Relaxed crystal structures

LaPtIn (P-62m), relaxed in r2SCAN:
{"group": "P-62m", "cell": {"a": 7.774, "c": 4.129}, "sites": [["La", "3f", 0.4135, 0, 0], ["Pt", "1a", 0, 0, 0], ["Pt", "2d", "1/3", "2/3", 0.5], ["In", "3g", 0.7535, 0, 0.5]]}

BaPtGe (P213), relaxed in r2SCAN:
{"group": "P2_13", "cell": {"a": 6.791}, "sites": [["Ba", "4a", 0.1377, 0.1377, 0.1377], ["Pt", "4a", 0.4088, 0.4088, 0.4088], ["Ge", "4a", 0.8427, 0.8427, 0.8427]]}

BaPtSb (P-6m2), relaxed in r2SCAN:
{"group": "P-6m2", "cell": {"a": 4.57, "c": 4.951}, "sites": [["Ba", "1a", 0, 0, 0], ["Pt", "1d", "1/3", "2/3", 0.5], ["Sb", "1f", "2/3", "1/3", 0.5]]}

BaRhPt (P4122), relaxed in PBE:
{"group": "P4_122", "cell": {"a": 5.633, "c": 7.953}, "sites": [["Pt", "4a", 0, 0.2547, 0], ["Rh", "4b", 0.5, 0.2566, 0], ["Ba", "4c", 0.2504, 0.2504, 0.375]]}

RuRhPt (I4mm), relaxed in r2SCAN:
{"group": "I4mm", "cell": {"a": 2.704, "c": 11.62}, "sites": [["Pt", "2a", 0, 0, 0], ["Rh", "2a", 0, 0, 0.6778], ["Ru", "2a", 0, 0, 0.3311]]}

TiPtSb (F-43m), relaxed in r2SCAN:
{"group": "F-43m", "cell": {"a": 6.236}, "sites": [["Ti", "4a", 0, 0, 0], ["Sb", "4b", 0.5, 0.5, 0.5], ["Pt", "4c", 0.25, 0.25, 0.25]]}

ZrPtSb (F-43m), relaxed in PBE:
{"group": "F-43m", "cell": {"a": 6.459}, "sites": [["Zr", "4a", 0, 0, 0], ["Sb", "4b", 0.5, 0.5, 0.5], ["Pt", "4c", 0.25, 0.25, 0.25]]}

RhIrPt (I4mm), relaxed in r2SCAN:
{"group": "I4mm", "cell": {"a": 2.724, "c": 34.999}, "sites": [["Pt", "2a", 0, 0, 0], ["Pt", "2a", 0, 0, 0.5592], ["Rh", "2a", 0, 0, 0.1147], ["Pt", "2a", 0, 0, 0.6707], ["Rh", "2a", 0, 0, 0.2276], ["Ir", "2a", 0, 0, 0.7809], ["Ir", "2a", 0, 0, 0.3356], ["Ir", "2a", 0, 0, 0.8904], ["Rh", "2a", 0, 0, 0.4436]]}

RhIrPt (P4mm), relaxed in r2SCAN:
{"group": "P4mm", "cell": {"a": 2.721, "c": 23.334}, "sites": [["Pt", "1a", 0, 0, 0], ["Pt", "1b", 0.5, 0.5, 0.0881], ["Pt", "1a", 0, 0, 0.1765], ["Rh", "1b", 0.5, 0.5, 0.2613], ["Ir", "1a", 0, 0, 0.3408], ["Rh", "1b", 0.5, 0.5, 0.4205], ["Pt", "1a", 0, 0, 0.506], ["Rh", "1b", 0.5, 0.5, 0.5915], ["Ir", "1a", 0, 0, 0.6712], ["Ir", "1b", 0.5, 0.5, 0.7533], ["Ir", "1a", 0, 0, 0.8358], ["Rh", "1b", 0.5, 0.5, 0.9157]]}

RhIrPt (P3m1), relaxed in r2SCAN:
{"group": "P3m1", "cell": {"a": 2.728, "c": 20.157}, "sites": [["Pt", "1a", 0, 0, 0], ["Pt", "1b", "1/3", "2/3", 0.1175], ["Rh", "1c", "2/3", "1/3", 0.2286], ["Pt", "1a", 0, 0, 0.3402], ["Rh", "1b", "1/3", "2/3", 0.4532], ["Ir", "1c", "2/3", "1/3", 0.5607], ["Ir", "1a", 0, 0, 0.6704], ["Ir", "1b", "1/3", "2/3", 0.7802], ["Rh", "1c", "2/3", "1/3", 0.8874]]}
